Relaxed structures: Sc3Au on amorphous ZrO2

The learned potential PET-MAD made the oxide and the electrode by melting and quenching. DFT then relaxed the atoms toward forces of 0.1 eV/Å.

A periodic stack of oxide and electrode (Au13O84Sc40Zr42), relaxed in r2SCAN:
179
Lattice="10.5 0 0 0 10.5 0 0 0 25.2023" pbc="T T T"
Zr 1.059 6.226 0.04
Zr 3.377 2.684 0.089
O 6.588 5.532 0.165
Zr 9.982 2.576 0.811
Zr 9.233 9.499 0.798
Zr 6.715 1.305 0.927
O 0.408 4.458 0.976
O 7.967 7.748 0.974
O 0.208 7.901 0.976
O 4.689 8.204 1.001
O 5.19 2.966 1.182
O 3.338 0.736 1.26
O 0.104 0.59 1.5
O 7.985 3.068 1.479
O 7.488 10.105 1.708
O 4.694 5.771 1.88
O 2.614 3.082 1.96
Zr 6.681 4.649 2.012
O 2.006 6.297 1.992
O 2.434 8.988 2.056
Zr 1.808 0.361 2.615
Zr 3.76 7.413 2.748
Zr 1.305 4.522 2.84
Zr 7.201 8.19 2.838
O 5.779 1.218 2.914
O 9.259 8.687 3.025
O 0.067 2.869 3.107
O 7.607 6.096 3.057
Zr 0.662 7.762 3.063
Zr 4.268 2.696 3.186
O 10.43 5.851 3.63
O 5.735 4.039 3.713
O 5.35 7.892 3.866
O 0.869 9.703 4.016
O 2.97 1.181 4.11
O 8.55 1.188 4.157
O 2.821 4.1 4.211
O 2.378 7.451 4.309
O 7.228 9.541 4.476
Zr 6.647 0.965 4.696
Zr 9.682 2.718 4.911
Zr 8.71 6.234 4.929
Zr 9.449 9.813 4.922
O 8.219 4.119 5.011
O 4.982 2.264 5.268
O 10.221 7.755 5.371
O 10.448 1.055 5.836
Zr 6.182 8.132 5.829
Zr 6.233 3.978 5.888
Zr 3.666 0.803 6.038
O 0.394 3.956 6.101
Zr 2.472 4.01 6.145
O 6.706 6.06 6.122
O 5.458 10.257 6.116
Zr 1.71 7.949 6.264
O 4.382 4.61 6.525
O 7.239 2.087 6.62
O 4.093 7.81 6.719
O 2.433 9.869 6.79
O 2.034 5.897 6.862
O 2.606 2.176 7.096
Sc 0.705 0.461 7.55
Sc 9.292 8.252 7.601
Sc 6.933 0.182 7.672
Sc 0.189 5.27 7.76
Sc 3.952 6.124 7.777
Sc 7.478 6.016 8.104
Sc 3.928 9.169 8.338
Sc 7.96 2.869 8.458
Au 6.583 8.437 9.085
Sc 3.066 2.303 9.177
Au 0.218 2.626 9.611
Sc 0.788 8.001 9.859
Sc 9.1 0.358 10.123
Sc 5.303 4.623 10.246
Sc 5.657 0.57 10.41
Au 3.354 7.29 10.354
Sc 9.339 4.854 10.522
Sc 2.077 4.922 10.862
Sc 8.47 7.955 11.251
Sc 2.604 10.39 11.259
Sc 5.409 8.205 11.734
Sc 7.376 2.617 11.769
Au 7.044 5.674 12.087
Au 0.126 10.025 12.221
Sc 0.511 2.363 12.322
Sc 3.929 2.499 12.268
Au 10.492 6.345 12.478
Au 7.393 10.19 12.648
Sc 2.17 7.91 12.995
Sc 4.393 5.466 13.154
Sc 8.785 4.397 13.783
Sc 4.917 10.201 14.198
Sc 9.551 8.747 14.307
Sc 8.914 1.394 14.445
Sc 1.484 4.867 14.381
Sc 6.012 2.875 14.621
Sc 6.74 7.187 14.605
Sc 1.812 0.429 14.895
Au 3.245 2.861 14.899
Au 3.94 7.562 15.002
Au 9.772 6.274 15.424
Au 7.271 9.945 15.575
Sc 4.088 5.165 16.41
Au 10.131 0.126 16.548
Sc 0.182 3.07 16.644
Sc 1.44 7.469 16.63
Sc 7.806 4.883 16.765
Sc 4.12 1.512 17.051
Au 2.911 9.592 17.257
Sc 7.282 1.696 17.364
Sc 8.686 8.123 17.414
Sc 5.545 9.009 17.416
O 7.068 3.61 18.19
O 10.494 7.667 18.25
O 4.392 5.076 18.391
O 8.342 6.059 18.384
O 5.624 0.333 18.602
Zr 0.168 5.521 18.624
O 7.165 8.52 18.829
O 0.286 3.033 18.871
O 3.612 2.151 18.973
Sc 10.096 1.007 19.11
O 8.093 1.546 19.294
Zr 5.296 3.467 19.354
Zr 0.962 8.943 19.501
Zr 8.634 3.808 19.604
Zr 3.362 6.314 19.663
Zr 3.665 0.11 19.907
O 1.734 4.994 19.871
O 1.414 0.759 19.987
O 9.296 9.78 20.047
Zr 7.154 10.327 19.991
Zr 2.054 2.92 20.137
Zr 7.419 6.678 20.093
O 5.368 7.049 20.237
O 6.735 4.732 20.454
O 9.39 5.649 20.677
O 2.755 8.978 20.727
O 3.868 4.231 20.839
O 5.791 2.358 21.096
O 5.359 9.988 21.133
O 3.27 1.279 21.576
O 9.029 3.145 21.569
O 7.502 8.089 21.61
O 0.357 8.331 21.586
O 3.297 6.736 21.747
O 7.652 0.311 22.007
O 1.499 3.252 22.108
Zr 5.258 8.004 22.079
Zr 9.203 9.333 22.137
Zr 6.128 4.107 22.411
O 10.213 0.598 22.611
Zr 9.798 4.868 22.635
Zr 2.08 8.15 22.643
Zr 2.987 4.794 22.658
Zr 5.117 1.141 22.775
O 7.754 5.346 22.858
Zr 1.637 1.207 23.033
O 1.216 5.894 23.033
Zr 8.603 1.839 23.088
O 4.951 5.613 23.072
O 3.975 9.135 23.12
O 4.31 3.144 23.328
O 6.729 2.496 23.557
O 5.999 7.684 23.911
O 1.63 9.745 23.911
O 3.437 0.987 24.032
O 9.584 3.344 24.088
O 8.913 8.806 24.058
O 9.693 6.093 24.337
Zr 7.835 6.925 24.392
O 2.744 7.443 24.603
O 5.652 0.361 24.718
O 1.36 2.216 24.762
O 3.018 4.836 24.814
O 8.653 1.033 25.079
Zr 4.673 6.362 25.106
Zr 3.503 9.618 25.157

A periodic stack of oxide and electrode (Au13O84Sc40Zr42), relaxed in r2SCAN:
179
Lattice="10.5 0 0 0 10.5 0 0 0 25.0649" pbc="T T T"
Zr 6.716 1.146 0.065
Zr 6.568 5.646 0.215
Zr 1.579 3.534 0.364
O 2.474 1.676 0.707
Zr 8.882 3.413 0.885
Zr 8.905 8.996 0.882
O 0.009 2.322 1.246
O 10.449 4.883 1.167
O 5.012 1.344 1.286
O 2.85 7.005 1.261
O 10.437 7.433 1.392
O 7.818 0.15 1.614
O 7.156 2.632 1.565
O 0.102 9.971 1.704
Zr 1.735 8.675 1.805
O 7.977 5.184 1.879
O 5.333 5.411 1.892
O 2.899 3.89 1.973
O 3.186 10.108 2.186
O 8.165 7.949 2.52
Zr 3.556 1.962 2.555
Zr 3.375 5.721 2.797
Zr 9.68 6.146 2.85
Zr 10.465 1.078 2.948
Zr 6.916 1.127 3.276
O 5.494 2.753 3.436
Zr 6.559 4.636 3.365
O 5.769 9.859 3.397
O 1.654 1.938 3.525
O 8.808 2.122 3.496
O 1.314 5.924 3.555
O 1.853 8.655 3.833
O 4.04 7.334 3.935
Zr 7.116 8.538 4.203
Zr 3.868 9.408 4.211
O 8.828 4.709 4.315
O 4.401 4.79 4.387
O 8.159 10.209 4.423
O 3.855 1.109 4.496
O 6.758 6.445 4.458
O 9.73 7.247 4.547
O 0.233 0.247 4.806
Zr 1.201 7.225 5.231
O 6.766 1.835 5.486
Zr 8.678 2.895 5.479
Zr 4.957 3 5.498
Zr 1.929 1.23 5.601
Zr 4.974 6.376 5.721
O 5.33 8.645 5.662
Zr 8.427 6.066 5.992
O 0.315 2.768 6.084
O 7.996 8.173 6.226
Zr 9.438 9.789 6.165
O 2.893 9.87 6.155
O 2.654 6.19 6.321
O 2.993 2.925 6.353
O 0.505 8.543 6.595
Zr 1.417 4.382 6.75
O 10.454 5.852 6.713
O 8.876 1.227 6.803
O 8.13 4.053 7.008
O 4.72 4.711 7.138
Sc 4.521 9.459 7.341
Sc 6.972 1.421 7.544
Sc 10.473 1.655 8.018
Sc 1.474 9.531 8.028
Sc 6.56 4.779 8.081
Sc 7.069 7.887 8.111
Sc 3.515 6.329 8.304
Sc 3.927 3.015 8.372
Sc 10.254 6.333 8.891
Au 1.157 3.823 9.323
Sc 8.921 9.993 9.698
Sc 5.488 0.264 10.003
Sc 9.104 2.967 10.337
Au 5.079 5.309 10.384
Sc 2.372 1.603 10.763
Sc 4.758 7.899 10.876
Sc 1.876 8.616 11.018
Sc 2.514 5.22 11.132
Sc 7.508 6.031 11.309
Au 7.177 8.892 11.441
Sc 5.591 2.978 11.453
Au 0.14 0.324 11.564
Au 10.248 5.389 11.58
Sc 9.705 8.076 12.33
Au 7.949 3.554 12.732
Sc 8.146 0.694 12.906
Sc 0.123 2.863 13.078
Sc 4.611 0.018 13.167
Au 3.362 8.056 13.327
Sc 4.99 5.658 13.603
Sc 3.03 3.123 13.81
Sc 1.328 6.295 13.82
Sc 1.343 10.253 14.01
Sc 7.005 8.211 14.154
Sc 6.122 2.594 14.52
Sc 8.224 5.458 14.588
Au 9.761 7.603 15.074
Au 6.688 0.074 15.373
Au 3.46 1.098 15.609
Au 9.252 2.092 15.572
Au 3.04 6.203 15.893
Sc 0.315 4.485 16.144
Sc 4.611 8.607 16.081
Au 6.015 6.026 16.228
Sc 9.123 9.819 16.328
Sc 4.135 3.819 16.607
Sc 1.416 8.406 16.639
Sc 1.187 1.308 17.099
Sc 7.542 3.663 17.248
Sc 5.383 1.033 17.64
Sc 8.279 6.811 17.625
O 4.661 9.517 17.901
O 0.74 4.446 18.065
O 8.448 9.042 18.401
O 5.663 3.021 18.45
O 3.488 4.291 18.49
O 1.436 7.91 18.619
Sc 8.646 0.87 18.653
Zr 2.208 5.93 18.685
Sc 5.383 5.378 18.903
O 8.521 2.848 18.974
Zr 6.345 9.01 18.963
O 1.767 1.504 19.149
Zr 2.951 10.058 19.184
O 6.728 0.573 19.26
Zr 9.845 4.49 19.515
O 9.371 6.622 19.468
Zr 10.288 8.811 19.544
Zr 3.668 2.569 19.692
O 3.866 6.575 19.678
O 6.566 7.124 19.892
O 9.653 0.345 20.265
Zr 6.822 3.03 20.272
O 1.188 5.435 20.417
O 4.554 9.058 20.384
O 1.406 9.702 20.733
O 5.382 4.496 20.849
O 8.15 4.56 21.14
Zr 1.205 1.359 21.207
O 5.1 2.07 21.191
O 10.457 3.172 21.18
Zr 8.3 6.677 21.292
O 2.567 3.089 21.428
Zr 4.813 7.096 21.351
O 9.118 8.565 21.4
O 7.926 1.972 21.749
Zr 4.588 0.126 21.791
Zr 8.563 0.055 22.091
O 6.577 9.832 22.06
Zr 1.536 4.825 22.325
O 6.65 6.911 22.438
O 9.927 5.831 22.514
O 1.919 7.49 22.547
O 3.709 5.677 22.56
Zr 9.019 3.511 22.739
O 2.751 0.308 22.845
O 10.472 0.462 22.754
Zr 4.552 3.573 22.773
O 4.424 8.468 22.88
Zr 1.206 9.244 22.986
O 5.03 1.458 23.676
O 0.318 3.573 23.719
Zr 6.413 8.544 23.797
O 2.924 3.617 23.906
O 5.901 4.225 24.034
Zr 3.217 7.089 24.202
O 10.243 8.381 24.178
O 7.986 9.991 24.184
O 8.299 2.27 24.315
O 8.486 4.848 24.416
O 1.563 5.739 24.352
Zr 10.084 6.313 24.564
O 5.204 6.995 24.761
O 2.41 9.065 24.789
Zr 3.687 0.325 24.931
O 7.863 7.373 24.927
O 5.484 9.798 25.042

A periodic stack of oxide and electrode (Au13O84Sc40Zr42), relaxed in r2SCAN:
179
Lattice="10.5 0 0 0 10.5 0 0 0 25.2896" pbc="T T T"
Zr 7.412 9.414 0.06
Zr 3.837 3.921 0.256
Zr 7.569 2.207 0.379
O 9.394 3.318 0.486
O 1.514 8.293 0.464
O 9.466 8.593 0.466
O 8.544 0.495 1.009
O 0.735 0.843 1.051
O 7.966 5.769 1.246
O 5.985 0.282 1.287
O 3.437 5.57 1.433
O 3.249 0.012 1.491
O 0.236 5.926 1.534
Zr 5.372 6.66 1.48
O 1.589 3.445 1.599
O 4.293 8.287 1.798
O 6.974 8.257 1.771
O 4.132 2.937 2.087
O 7.176 3.137 2.126
Zr 9.05 7.399 2.249
Zr 2.252 8.85 2.312
Zr 2.419 1.705 2.407
Zr 9.021 4.305 2.489
Zr 9.835 0.385 2.571
Zr 1.872 5.115 2.845
O 9.85 2.378 3.088
O 10.359 8.865 3.111
Zr 5.389 9.716 3.068
O 5.632 6.029 3.262
O 2.069 7.104 3.285
Zr 5.677 2.452 3.367
O 1.534 0.024 3.542
O 4.219 0.95 3.654
O 6.767 0.784 3.872
O 0.169 4.581 4.022
O 3.664 9.007 4.137
O 2.087 2.544 4.218
O 8.518 7.304 4.241
O 7.831 4.719 4.322
O 6.465 8.837 4.588
O 9.407 0.488 4.661
O 2.861 5.178 4.699
Zr 6.594 6.762 4.801
Zr 0.184 2.453 5.043
O 5.376 3.458 5.016
Zr 2.886 7.236 5.231
Zr 3.052 0.278 5.299
Zr 9.503 5.753 5.275
Zr 0.227 9.383 5.256
O 0.513 7.244 5.586
Zr 7.457 10.352 5.634
O 4.81 6.891 5.851
O 1.062 0.764 6.044
O 9.309 3.652 6.176
Zr 7.105 3.775 6.228
Zr 3.414 3.967 6.222
O 2.188 8.97 6.239
O 3.594 1.943 6.493
O 9.1 9.244 6.479
O 1.395 3.339 6.64
O 7.409 5.895 6.592
O 7.096 1.744 6.721
O 5.268 4.261 7.418
Sc 5.16 1.162 7.488
Sc 0.599 7.224 7.672
Sc 1.86 1.557 7.811
Sc 5.168 6.458 7.781
Sc 10.494 4.128 7.88
Sc 3.065 9.096 8.211
Au 6.021 9.16 8.288
Au 2.685 5.879 8.488
Sc 8.195 6.143 8.512
Sc 8.927 9.392 8.484
Sc 7.773 1.952 8.908
Sc 5.086 3.678 9.388
Au 10.319 2.06 9.714
Sc 0.866 10.052 10.3
Sc 5.248 0.422 10.46
Au 2.813 1.513 10.498
Sc 2.08 4.194 10.577
Sc 6.955 8.062 10.602
Sc 0.068 7.175 10.779
Sc 3.549 7.25 10.845
Sc 9.158 4.401 10.965
Au 8.226 10.496 10.968
Sc 6.177 5.267 11.734
Sc 0.331 2.061 12.408
Sc 7.495 2.33 12.386
Sc 4.342 2.684 12.679
Sc 2.842 10.105 12.72
Au 0.804 5.096 12.826
Au 5.319 7.567 12.957
Sc 9.693 9.702 13.022
Sc 8.552 6.916 13.357
Sc 6.316 10.172 13.458
Sc 3.346 5.602 13.711
Sc 1.115 7.723 13.804
Sc 9.333 4.147 14.393
Au 4.202 0.811 14.797
Sc 1.956 2.809 14.825
Au 6.314 2.722 14.925
Sc 6.344 5.529 14.899
Au 0.981 0.129 14.999
Sc 8.77 1.187 15.101
Au 7.118 8.421 15.341
Sc 4.15 8.381 15.425
Sc 1.201 5.742 16.257
Au 8.789 6.117 16.308
Sc 4.072 3.94 16.585
Sc 9.558 8.893 16.61
Sc 2.95 0.602 17.098
Sc 7.679 3.614 17.176
Sc 6.025 10.443 17.2
Sc 0.385 2.544 17.307
Au 8.618 0.872 17.722
Sc 6.341 7.108 17.931
O 1.246 6.115 18.256
O 4.67 0.964 18.523
O 3.975 4.179 18.642
O 10.175 8.72 18.623
O 2.28 10.071 18.68
Zr 9.813 6.615 18.89
O 6.159 9.163 18.927
O 6.892 3.368 19
O 0.736 2.078 19.308
O 4.673 7.166 19.32
Zr 3.987 9.165 19.307
Zr 2.95 5.927 19.419
Zr 0.437 10.414 19.462
Zr 4.939 2.686 19.612
O 7.017 6.129 19.696
Zr 8.072 9.086 19.691
O 9.588 4.689 19.77
O 2.433 7.844 20.312
Zr 7.701 4.38 20.583
Zr 0.308 3.36 20.731
O 1.619 4.912 20.741
O 9.255 7.526 20.741
O 9.232 10.461 20.803
O 3.533 2.414 21.014
O 4.059 5.525 21.229
O 3.903 10.108 21.186
O 5.97 3.586 21.308
Zr 5.706 6.706 21.278
O 1.348 10.389 21.347
O 6.659 0.986 21.645
O 9.002 2.869 21.575
O 6.981 8.546 21.565
Zr 2.389 8.449 22.249
Zr 2.583 1.15 22.282
O 7.326 5.81 22.283
O 4.5 7.976 22.329
Zr 8.634 0.961 22.426
Zr 5.546 9.812 22.416
O 1.357 2.914 22.539
Zr 2.66 4.72 22.536
Zr 8.841 7.672 22.708
Zr 5.818 2.573 23.039
O 4.481 1.011 23.204
O 2.317 6.605 23.248
O 0.412 8.202 23.225
O 4.192 3.844 23.448
O 8.801 9.6 23.507
O 2.373 10.016 23.716
O 10.299 1.202 23.839
O 9.582 6.051 23.915
O 7.419 3.523 23.955
O 7.195 0.93 24.057
O 7.358 7.527 24.283
O 5.477 9.439 24.417
Zr 7.569 5.493 24.55
O 1.733 4.574 24.566
Zr 0.274 9.769 24.632
Zr 0.841 6.524 24.856
O 2.77 2.065 25.044
Zr 0.74 2.684 25.022
O 5.42 2.437 25.207
O 5.58 5.312 25.232
Zr 4.412 0.54 25.256

A periodic stack of oxide and electrode (Au13O84Sc40Zr42), relaxed in r2SCAN:
179
Lattice="10.5 0 0 0 10.5 0 0 0 25.0499" pbc="T T T"
Zr 6.984 8.672 0.041
O 5.758 3.921 0.097
Zr 7.471 5.229 0.132
O 7.761 0.08 0.201
O 8.315 3.092 0.297
Zr 4.05 5.779 0.324
Zr 6.599 1.893 0.372
O 10.175 1.425 1.063
O 8.168 7.225 1.147
O 3.619 7.69 1.083
O 0.259 3.965 1.333
O 10.073 9.27 1.36
O 2.385 10.281 1.43
O 0.369 6.793 1.642
O 3.156 4.344 1.661
O 5.037 1.529 1.789
O 5.981 8.91 1.853
O 5.403 6.004 2.074
O 7.921 4.643 2.165
Zr 0.752 0.216 2.443
O 7.484 1.694 2.381
Zr 9.153 2.881 2.359
Zr 1.253 5.22 2.604
Zr 3.788 2.779 2.777
Zr 9.319 7.854 2.751
Zr 6.382 0.016 3.03
Zr 4.452 7.638 2.966
O 2.137 1.668 3.343
Zr 6.589 5.197 3.55
O 8.123 9.55 3.572
O 10.007 1.448 3.718
O 2.81 6.698 3.691
O 10.334 4.032 3.797
O 0.311 9.26 3.878
O 5.116 3.774 3.98
O 0.097 6.509 3.999
O 4.804 9.278 4.096
O 2.398 4.112 4.167
O 7.969 6.685 4.198
O 5.628 1.086 4.62
O 5.35 6.492 4.792
Zr 1.064 2.636 4.909
O 7.656 4.064 4.981
Zr 9.334 10.336 5.207
Zr 9.393 5.428 5.282
Zr 1.165 7.861 5.259
Zr 3.628 5.173 5.42
Zr 6.388 2.642 5.809
Zr 4.356 10.287 5.882
O 0.261 1.151 6.133
Zr 6.747 7.463 6.116
O 2.635 9.087 6.126
O 8.045 1.307 6.221
O 2.097 6.231 6.34
O 10.398 3.925 6.436
O 8.084 9.091 6.355
O 4.908 3.881 6.582
O 8.356 6.331 6.861
O 5.548 8.997 6.987
O 5.334 1.187 7.11
Sc 1.402 10.452 7.3
Sc 9.479 2.314 7.466
Sc 9.562 8.094 7.525
Sc 3.642 2.404 7.561
Sc 7.069 10.488 7.644
Sc 1.343 4.679 7.752
Sc 2.587 7.632 7.871
Sc 5.15 4.851 8.39
Sc 7.971 5.729 8.757
Sc 5.425 7.951 8.816
Au 7.273 2.945 8.992
Au 1.437 1.949 9.362
Au 0.051 6.282 9.72
Sc 3.509 0.057 9.795
Sc 9.525 0.814 10.342
Sc 0.966 8.734 10.431
Sc 2.796 5.914 10.508
Sc 7.92 8.448 10.629
Sc 6.488 0.93 10.822
Au 5.62 5.951 10.761
Sc 3.925 3.043 10.968
Sc 0.117 3.717 11.024
Sc 7.392 4.011 11.539
Sc 4.573 8.338 11.823
Sc 1.47 1.194 12.249
Au 4.197 0.644 12.436
Sc 9.624 6.288 12.396
Au 2.1 4.258 12.801
Au 7.096 7.036 12.97
Sc 9.873 9.345 13.136
Sc 4.783 5.175 13.328
Sc 1.955 6.994 13.435
Au 6.144 2.489 13.5
Sc 9.037 1.875 13.643
Sc 6.537 9.962 13.596
Sc 2.956 9.755 14.42
Sc 3.408 2.469 14.51
Au 4.727 7.618 14.641
Sc 7.602 4.526 14.72
Sc 0.359 4.537 14.929
Sc 7.954 7.79 15.395
Au 0.147 7.432 15.49
Au 3.084 5.079 15.608
Au 8.09 0.059 15.73
Sc 0.253 10.124 16.267
Sc 6.101 1.929 16.622
Au 3.313 0.431 16.686
Sc 2.685 7.577 16.787
Sc 5.503 9.067 16.813
Sc 9.206 2.673 17.046
Sc 5.577 5.688 16.998
Sc 2.078 3.091 17.415
Sc 8.888 5.722 17.438
O 4.675 7.336 18.14
O 7.506 1.975 18.238
O 0.31 2.371 18.32
O 10.376 9.899 18.293
O 7.181 5.807 18.642
Zr 8.125 10.471 18.641
O 1.973 7.321 18.665
O 6.069 9.663 18.701
O 4.892 4.461 18.771
O 2.781 1.558 18.922
Zr 6.961 3.778 19.141
O 2.281 4.285 19.19
O 9.994 6.082 19.165
Zr 0.137 7.99 19.159
Zr 3.517 6.075 19.412
Zr 6.544 7.589 19.405
Zr 4.164 10.324 19.548
Zr 0.887 0.786 19.627
Zr 0.099 4.154 19.6
O 8.319 8.64 19.694
Zr 3.996 2.924 19.896
O 9.29 0.966 20.096
O 2.2 9.718 20.21
O 8.612 3.809 20.553
O 5.308 6.377 20.645
O 6.096 3.103 20.973
O 4.177 1.155 21.106
O 1.212 2.037 21.11
O 0.016 8.765 21.112
O 7.038 0.139 21.213
O 2.752 6.775 21.204
O 4.782 9.008 21.158
O 0.432 4.85 21.519
O 8.043 6.926 21.644
Zr 8.211 1.856 21.695
O 3.459 3.69 21.744
Zr 8.451 9.004 21.825
Zr 1.979 8.592 22.053
Zr 8.942 5.195 22.17
Zr 5.223 7.264 22.479
Zr 5.332 0.148 22.595
O 9.123 0.271 22.744
Zr 2.426 1.878 22.73
Zr 2.111 5.368 22.728
O 0.79 6.961 22.826
O 9.318 3.077 22.896
Zr 5.358 3.594 22.864
O 6.586 8.822 22.987
O 2.98 10.311 22.966
O 7.116 4.761 23.108
O 6.71 1.79 23.274
O 4.274 5.39 23.329
O 3.554 7.888 23.411
O 4.302 2.002 23.639
O 1.692 3.593 23.7
O 0.82 1.251 23.92
O 9.007 8.468 23.966
O 9.396 5.496 24.247
O 1.132 9.027 24.199
Zr 10.441 3.017 24.552
O 6.027 6.792 24.573
O 5.13 10.037 24.606
Zr 9.896 10.348 24.575
Zr 0.109 7.22 24.721
O 2.072 5.972 24.765
Zr 3.215 9.386 24.93

A periodic stack of oxide and electrode (Au13O84Sc40Zr42), relaxed in r2SCAN:
179
Lattice="10.5 0 0 0 10.5 0 0 0 24.9122" pbc="T T T"
Zr 9.858 0.447 0.153
Zr 2.067 2.797 0.151
O 3.058 4.661 0.202
Zr 9.79 5.753 0.31
Zr 7.454 3.007 0.35
O 0.656 9.443 0.529
O 5.953 7.054 0.882
O 3.485 9.842 0.948
O 0.682 4.162 1.131
O 5.667 4.33 1.118
O 6.13 9.694 1.1
O 3.206 7.24 1.325
O 0.84 1.505 1.405
O 3.502 2.011 1.364
O 8.393 4.652 1.354
O 6.078 1.729 1.563
O 8.655 1.713 1.66
Zr 2.037 5.643 1.903
O 0.009 6.805 2.017
O 8.761 9.602 1.958
Zr 4.78 8.389 2.121
Zr 6.871 5.739 2.353
Zr 7.213 0.3 2.599
Zr 2.403 0.48 2.664
Zr 4.93 3.116 2.785
Zr 10.165 2.623 2.908
O 3.31 4.387 2.975
Zr 9.661 8.251 3.178
O 5.228 6.692 3.394
O 7.927 7.091 3.446
O 3.407 9.27 3.414
O 6.71 4.128 3.51
O 5.988 9.293 3.605
O 0.739 9.703 3.611
O 4.008 1.422 3.692
O 10.382 4.371 3.739
O 2.278 6.586 3.725
O 1.412 2.009 3.861
O 6.668 1.189 4.318
O 9.382 1.521 4.477
Zr 3.835 5.7 4.801
Zr 2.136 8.371 4.796
O 4.74 3.686 4.912
O 10.441 7.325 4.974
O 8.461 9.206 4.975
Zr 6.613 7.877 5.078
Zr 4.536 10.361 5.064
Zr 2.949 2.588 5.27
Zr 0.567 0.602 5.388
Zr 0.069 5.369 5.426
Zr 6.734 4.067 5.725
O 2.065 4.482 5.686
O 5.798 6.075 5.854
Zr 7.758 0.614 5.991
O 8.694 4.79 5.987
O 2.791 6.924 6.295
O 1.058 9.27 6.349
O 6.127 9.785 6.279
O 4.175 1.397 6.437
O 1.568 1.812 6.645
Sc 9.642 8.533 6.622
O 7.192 2.432 6.784
O 9.592 0.243 6.93
Sc 2.425 5.294 7.603
Sc 2.422 8.467 7.703
Sc 5.657 6.086 7.938
Sc 3.045 1.429 8.123
Sc 8.649 5.133 8.087
Sc 5.539 9.601 8.249
Au 0.226 6.733 8.383
Au 7.695 7.896 8.536
Sc 6.769 2.508 8.779
Sc 9.952 0.752 8.92
Au 0.574 3.491 8.937
Au 3.594 7.028 9.748
Sc 4.259 4.261 10.245
Au 7.081 4.923 10.336
Au 4.722 1.335 10.439
Sc 9.667 8.185 10.532
Sc 2.768 9.634 10.543
Sc 1.214 5.649 10.679
Sc 7.304 10.466 10.722
Sc 6.044 7.557 10.916
Sc 9.346 3.27 10.984
Sc 1.953 2.145 11.182
Sc 9.853 0.418 12.199
Sc 6.535 2.767 12.187
Sc 3.212 7.033 12.546
Au 5.531 5.419 12.781
Sc 8.343 5.704 12.897
Sc 4.532 0.19 13.032
Au 8.202 8.673 13.027
Au 1.792 9.9 13.071
Sc 0.975 4.601 13.441
Sc 3.738 3.473 13.611
Sc 0.243 7.536 13.643
Au 9 2.793 13.793
Sc 1.088 1.783 14.264
Sc 5.884 7.75 14.327
Sc 7.433 0.576 14.377
Au 3.504 6.039 15.099
Sc 6.576 4.299 15.168
Au 5.201 1.901 15.308
Sc 3.016 8.818 15.263
Sc 10.25 9.755 15.375
Au 9.753 5.106 15.561
Sc 8.251 7.201 16.276
Sc 1.935 4.06 16.448
Sc 2.814 0.97 16.695
Sc 9.576 2.597 16.792
Sc 1.21 7.065 17.026
Sc 5.693 10.355 17.084
Sc 5.029 6.996 17.412
Sc 4.681 3.077 18.19
O 7.188 6.804 18.207
O 2.974 7.266 18.172
O 1.73 4.93 18.361
Sc 0.089 10.034 18.438
O 1.976 0.523 18.525
O 9.9 1.438 18.532
O 8.485 3.72 18.537
O 10.418 7.07 18.605
O 5.242 8.853 18.6
O 4.958 5.227 18.707
O 7.037 0.394 18.75
Zr 10.193 4.964 18.886
Zr 7.283 8.717 18.943
Zr 3.17 9.21 18.932
Zr 1.479 2.468 19.061
Zr 7.012 4.996 19.324
Zr 8.279 1.95 19.736
O 6.276 2.88 19.655
Zr 3.185 5.651 19.717
O 3.347 3.275 19.764
O 9.069 9.313 19.79
O 1.239 9.114 20.016
Zr 5.519 0.508 20.258
O 0.218 3.613 20.367
O 8.816 5.836 20.351
O 4.011 7.312 20.554
Zr 10.158 7.675 20.617
O 3.715 9.976 20.863
O 6.484 9.293 20.99
O 9.51 1.009 21.242
O 1.662 1.682 21.189
O 6.439 5.089 21.246
O 1.186 6.509 21.165
O 8.346 3.255 21.521
O 4.855 1.828 21.6
O 3.016 4.912 21.582
Zr 1.517 10.246 21.802
Zr 3.204 2.908 21.895
O 8.393 7.783 21.904
Zr 8.388 9.894 21.865
Zr 6.396 3.082 22.129
Zr 4.474 8.29 22.185
O 10.409 9.12 22.18
Zr 10.198 2.646 22.317
Zr 7.987 5.889 22.404
Zr 1.649 5.652 22.887
O 2.675 9.158 23.046
O 4.684 3.947 23.076
O 6.07 7.062 23.138
O 1.49 3.567 23.152
O 9.934 5.214 23.155
O 0.556 0.968 23.486
O 3.494 6.818 23.457
O 5.372 9.629 23.603
O 3.296 1.652 23.753
O 7.085 4.509 23.765
O 6.329 1.904 23.917
O 8.305 9.971 23.952
O 9.114 2.447 24.149
Zr 4.942 5.432 24.316
O 8.399 6.993 24.549
Zr 6.932 8.439 24.492
O 1.131 6.637 24.651
Zr 4.822 0.782 24.802
Zr 2.205 8.424 24.855
